Relaxed structures from a DFT study of these cases:
- tricarbonyl(trimethylenemethane)ruthenium adsorbed on a full inhibitor layer of butylphosphonic acid (bound by BuPO3H2 + H* → PC4H10O3* + H2; 5.1 per nm²) on Si(100)-(2×1), with one H on each dimer atom
- the reaction Ru(tmm)(CO)3 → Ru(tmm)(CO)2* + CO (Ru(tmm)(CO)3 = tricarbonyl(trimethylenemethane)ruthenium) at a full inhibitor layer of butylphosphonic acid (bound by BuPO3H2 + H* → PC4H10O3* + H2; 5.1 per nm²) on Si(100)-(2×1), with one H on each dimer atom
- the reaction [C4H10O3P]* + Ru(tmm)(CO)3 → [C4H10O3P]Ru(tmm)(CO)2* + CO (Ru(tmm)(CO)3 = tricarbonyl(trimethylenemethane)ruthenium) at a full inhibitor layer of butylphosphonic acid (bound by BuPO3H2 + H* → PC4H10O3* + H2; 5.1 per nm²) on Si(100)-(2×1), with one H on each dimer atom
- the reaction Si-H* + Ru(tmm)(CO)3 → Si-Ru(CO)3(tmm·H)* (Ru(tmm)(CO)3 = tricarbonyl(trimethylenemethane)ruthenium) at a full inhibitor layer of butylphosphonic acid (bound by BuPO3H2 + H* → PC4H10O3* + H2; 5.1 per nm²) on Si(100)-(2×1), with one H on each dimer atom
- tricarbonyl(trimethylenemethane)ruthenium adsorbed on a full inhibitor layer of butylphosphonic acid (bound by BuPO3H2 + H* → PC4H10O3* + H2; 5.1 per nm²), less one molecule per cell, on Si(100)-(2×1), with one H on each dimer atom
- the reaction [C4H10O3P]* + Ru(tmm)(CO)3 → [C4H10O3P]Ru(tmm)(CO)2* + CO (Ru(tmm)(CO)3 = tricarbonyl(trimethylenemethane)ruthenium) at a full inhibitor layer of butylphosphonic acid (bound by BuPO3H2 + H* → PC4H10O3* + H2; 5.1 per nm²), less one molecule per cell, on Si(100)-(2×1), with one H on each dimer atom
- the reaction Ru(tmm)(CO)3 → Ru(tmm)(CO)2* + CO (Ru(tmm)(CO)3 = tricarbonyl(trimethylenemethane)ruthenium) at a full inhibitor layer of butylphosphonic acid (bound by BuPO3H2 + H* → PC4H10O3* + H2; 5.1 per nm²), less one molecule per cell, on Si(100)-(2×1), with one H on each dimer atom
- the reaction Si-H* + Ru(tmm)(CO)3 → Si-Ru(CO)3(tmm·H)* (Ru(tmm)(CO)3 = tricarbonyl(trimethylenemethane)ruthenium) at a full inhibitor layer of butylphosphonic acid (bound by BuPO3H2 + H* → PC4H10O3* + H2; 5.1 per nm²), less one molecule per cell, on Si(100)-(2×1), with one H on each dimer atom

They can include metastable forms and reference structures, such as a clean host or a free molecule. Learned potentials proposed many of the starting structures, and made any amorphous part.

A slab (C26H75O17P5RuSi56), relaxed in r2SCAN+rVV10 with the first 32 atoms held:
180
Lattice="10.8715 0 0 0 10.8715 0 0 0 35" pbc="T T F"
H 0.806 0.806 6.005
H 6.239 0.804 6
H 1.912 1.912 6.005
H 7.35 1.914 6
H 3.524 3.524 6.005
H 8.957 3.522 6
H 4.63 4.63 6.005
H 10.068 4.632 6
H 0.804 6.239 6
H 6.242 6.242 6.005
H 7.348 7.348 6.005
H 1.914 7.35 6
H 3.522 8.957 6
H 8.959 8.959 6.005
H 4.632 10.068 6
H 10.066 10.066 6.005
Si 0 0 6.928
Si 5.436 0 6.928
Si 2.718 2.718 6.928
Si 8.154 2.718 6.928
Si 0 5.436 6.928
Si 5.436 5.436 6.928
Si 2.718 8.154 6.928
Si 8.154 8.154 6.928
Si 4.077 1.359 8.287
Si 9.513 1.359 8.287
Si 1.359 4.077 8.287
Si 6.795 4.077 8.287
Si 4.077 6.795 8.287
Si 9.513 6.795 8.287
Si 1.359 9.513 8.287
Si 6.795 9.513 8.287
Si 5.453 2.701 9.642
Si 10.844 2.747 9.638
Si 8.166 5.425 9.647
Si 2.691 5.463 9.642
Si 0.022 8.124 9.64
Si 5.422 8.175 9.65
Si 2.752 10.844 9.636
Si 8.136 0.007 9.65
Si 1.367 1.361 10.888
Si 4.076 4.093 10.92
Si 9.505 9.474 10.935
Si 6.797 6.804 10.952
Si 6.785 1.35 11.065
Si 9.501 4.086 11.072
Si 1.357 6.799 11.083
Si 4.096 9.519 11.084
Si 2.718 2.717 12.213
Si 0.019 10.857 12.187
Si 5.422 5.451 12.263
Si 8.157 8.133 12.32
Si 8.134 2.714 12.445
Si 5.448 0.006 12.499
Si 10.857 5.442 12.475
Si 2.734 8.161 12.468
Si 9.586 1.277 13.628
Si 4.017 1.459 13.713
Si 1.408 4 13.676
Si 6.698 4.113 13.714
Si 1.315 9.598 13.692
Si 4.135 6.757 13.768
Si 9.462 6.823 13.82
Si 6.887 9.487 13.796
Si 2.192 0.568 14.874
Si 0.44 2.228 14.874
Si 3.195 4.917 14.893
Si 5.981 7.66 14.945
Si 10.443 8.655 14.933
Si 8.769 10.37 14.926
Si 4.904 3.235 14.969
Si 7.593 5.88 14.96
H 10.769 2.561 16.21
H 0.015 8.394 16.33
O 2.739 0.218 16.424
H 5.202 2.943 16.393
O 2.71 5.34 16.433
O 7.613 5.364 16.547
O 8.609 10.828 16.534
O 6.107 0.41 16.558
O 5.805 8.029 16.588
O 0.356 5.142 17.029
O 7.705 2.262 17.108
P 7.393 0.724 17.213
O 3.378 7.955 17.272
P 1.77 4.695 17.5
H 10.427 4.698 17.515
H 9.829 6.993 17.462
H 8.409 2.73 17.613
O 1.95 3.212 17.576
H 8.252 7.741 17.646
P 4.771 7.593 17.69
P 2.312 0.209 17.916
O 4.902 6.062 17.899
H 2.669 8.872 17.853
H 1.203 1.992 17.959
P 8.197 5.412 18.015
O 0.996 0.995 18.132
C 8.949 7.031 18.109
O 9.195 4.286 18.174
H 4.548 0.433 18.437
H 5.768 5.744 18.365
O 2.063 9.646 18.355
H 3.729 1.976 18.52
C 3.654 0.929 18.827
H 0.418 8.021 18.826
C 7.476 0.18 18.918
H 2.209 6.538 18.927
H 10.208 9.371 18.943
H 7.53 9.96 18.853
O 7.023 5.326 18.987
H 5.377 9.468 18.978
C 2.168 5.455 19.062
C 5.299 8.401 19.19
H 6.497 0.418 19.346
H 3.185 5.123 19.277
H 6.308 8.036 19.417
H 9.558 0.487 19.466
C 9.35 7.484 19.513
C 10.515 8.456 19.461
C 8.559 0.697 19.858
H 8.478 1.78 19.942
H 5.509 2.951 19.88
H 0.243 5.531 20.009
H 8.49 7.93 20.021
H 9.622 6.622 20.125
H 1.031 3.991 20.172
C 1.213 5.065 20.188
H 3.383 8.576 20.168
C 3.483 0.791 20.345
C 4.367 8.145 20.375
H 1.555 1.747 20.527
H 4.216 7.072 20.496
H 3.123 10.66 20.594
H 2.928 2.828 20.679
H 4.507 5.044 20.678
H 4.467 0.89 20.811
C 6.045 2.89 20.822
C 0.231 8.775 20.827
H 0.917 9.622 20.771
C 2.558 1.835 20.955
H 6.561 1.966 21.035
C 8.943 3.922 21.12
H 8.473 9.819 21.087
C 8.377 0.029 21.224
O 9.92 3.318 21.215
Ru 7.258 4.738 21.182
H 0.788 7.921 21.216
H 2.199 6.48 21.464
H 5.202 9.766 21.517
H 7.343 0.175 21.562
C 5.079 4.966 21.592
C 1.753 5.484 21.556
H 10.332 9.01 21.56
C 4.927 8.718 21.673
H 2.576 4.82 21.83
C 5.638 3.7 21.92
H 5.854 8.194 21.924
H 10.361 0.523 21.958
C 7.834 6.303 22.034
C 9.33 0.494 22.316
H 4.822 5.657 22.384
H 10.73 6.109 22.428
C 2.482 1.717 22.47
H 3.011 9.148 22.596
H 9.084 1.497 22.662
C 0.729 5.5 22.683
O 8.164 7.196 22.691
H 2.106 0.734 22.768
C 3.938 8.616 22.826
H 3.469 1.848 22.922
H 1.814 2.469 22.893
H 0.371 4.498 22.916
C 6.605 3.755 22.99
H 3.673 7.576 23.031
H 7.152 2.851 23.236
H 9.289 10.692 23.174
H 1.168 5.919 23.591
H 4.35 9.041 23.742
H 6.413 4.419 23.825
